Relaxed surfaces of SnCu20Be22Ni4Pb (Amm2)

Miller indices refer to the conventional cell with roughly a = 3.7 Å, b = 3.7 Å, c = 72.6 Å. A slab's termination, or an adsorbate's site, needn't be the most stable one. Unless it was free, the lattice is the bulk crystal's, which may come from another functional.

A (102) slab (66 Be, 60 Cu, 12 Ni, 3 Pb and 3 Sn atoms), relaxed in r2SCAN with the first 53 atoms held:
144
Lattice="3.7243 0 0 -1.8622 36.4776 0 0 0 25.4192" pbc="T T F"
Be 1.862 17.681 10.645
Cu 0 16.324 10.784
Be 1.862 14.979 10.923
Cu 1.862 32.579 10.988
Cu 0 13.62 11.062
Be 0 31.222 11.128
Be 1.862 12.255 11.203
Cu 0 10.91 11.341
Ni 1.862 29.987 11.255
Be 0 28.753 11.382
Be 1.862 9.56 11.48
Cu 1.862 27.372 11.524
Cu 0 8.183 11.621
Be 0 25.998 11.665
Be 1.862 6.804 11.763
Cu 1.862 24.647 11.804
Ni 0 5.564 11.891
Be 0 23.299 11.943
Be 1.862 4.344 12.016
Cu 1.862 21.936 12.083
Cu 0 2.968 12.158
Be 0 20.578 12.223
Cu 1.862 19.232 12.361
Be 0 17.874 12.501
Cu 1.862 16.516 12.64
Pb 1.862 34.918 12.624
Be 0 15.171 12.779
Cu 0 32.811 12.84
Cu 1.862 13.811 12.919
Be 1.862 31.404 12.985
Be 0 12.446 13.059
Ni 0 30.19 13.11
Cu 1.862 11.102 13.197
Be 1.862 28.944 13.238
Be 0 9.749 13.336
Cu 0 27.563 13.38
Cu 1.862 8.373 13.478
Be 1.862 26.191 13.521
Be 0 6.992 13.62
Ni 1.862 5.746 13.748
Cu 0 24.836 13.66
Be 1.862 23.49 13.799
Be 0 4.54 13.872
Cu 0 22.126 13.939
Cu 1.862 3.132 14.017
Be 1.862 20.768 14.079
Sn 0 1.227 14.213
Cu 0 19.422 14.217
Be 1.862 18.063 14.357
Cu 0 16.706 14.497
Be 1.862 15.361 14.635
Cu 1.862 32.961 14.701
Cu 0 14.001 14.775
Cu -0.001 13.114 7.414
Be 1.861 14.449 7.388
Cu 1.862 31.992 7.404
Be 1.861 11.858 7.501
Be -0.001 30.675 7.476
Cu -0.002 10.505 7.662
Be -0.001 28.327 7.668
Ni 1.862 29.511 7.661
Be 1.86 9.193 7.789
Cu 1.862 26.955 7.845
Cu -0.003 7.845 7.943
Be 1.858 6.462 8.014
Be -0.001 25.602 7.989
Cu 1.862 24.263 8.108
Be 1.859 4.161 8.289
Ni -0.003 5.317 8.281
Be -0.001 22.908 8.263
Cu 1.862 21.564 8.381
Cu -0.004 2.843 8.501
Be 0 20.206 8.54
Cu 1.862 18.854 8.67
Be 0 14.904 8.811
Be 0 17.497 8.78
Pb 1.866 34.451 8.838
Cu 1.862 16.191 8.924
Cu 0.001 32.38 9.132
Cu 1.861 13.445 9.275
Be 1.863 30.953 9.303
Be -0.002 12.042 9.363
Cu 1.861 10.72 9.499
Be 1.863 28.525 9.545
Ni 0 29.755 9.471
Be -0.001 9.374 9.628
Cu 0 27.164 9.688
Cu 1.861 8.007 9.772
Be 1.862 25.789 9.796
Be -0.001 6.651 9.939
Cu 0 24.452 9.968
Ni 1.86 5.425 10.088
Be 1.862 23.103 10.063
Be -0.003 4.23 10.182
Cu 0 21.743 10.248
Sn -0.01 0.873 10.35
Cu 1.857 2.786 10.261
Be 1.862 20.394 10.335
Cu 0 19.038 10.514
Be -0.001 31.57 14.813
Be 1.863 12.633 14.947
Ni 1.863 30.345 14.905
Cu 0 11.285 15.028
Be 0.001 29.125 15.085
Be 1.862 9.95 15.202
Cu 1.862 27.753 15.229
Cu 0 8.568 15.326
Be 0.001 26.383 15.406
Ni 0.001 5.977 15.54
Be 1.862 7.207 15.465
Cu 1.862 25.031 15.49
Be 1.864 4.777 15.704
Be 0 23.695 15.681
Cu 0 3.399 15.843
Cu 1.862 22.324 15.778
Cu 1.862 19.632 16.027
Be 0.001 20.975 15.95
Be 0 18.273 16.18
Cu 0.003 33.11 16.428
Pb 1.871 35.271 16.421
Be 0 15.502 16.489
Cu 1.862 16.816 16.451
Cu 1.862 14.151 16.637
Be 0 12.795 16.739
Ni 0.002 30.545 16.703
Be 1.864 31.699 16.673
Cu 1.862 11.457 16.898
Be 1.865 29.35 16.945
Be 0 10.137 17.017
Cu 0.002 27.958 17.064
Cu 1.861 8.759 17.157
Be 1.864 26.559 17.19
Ni 1.862 6.168 17.343
Be -0.001 7.374 17.341
Cu 0.002 25.228 17.354
Be -0.001 5.013 17.548
Be 1.864 23.886 17.479
Cu 1.861 3.619 17.597
Cu 0.001 22.519 17.627
Sn -0.003 1.68 17.848
Be 1.863 21.166 17.764
Cu 0.001 19.857 17.899
Be 1.863 18.574 18
Cu 0 17.268 18.086
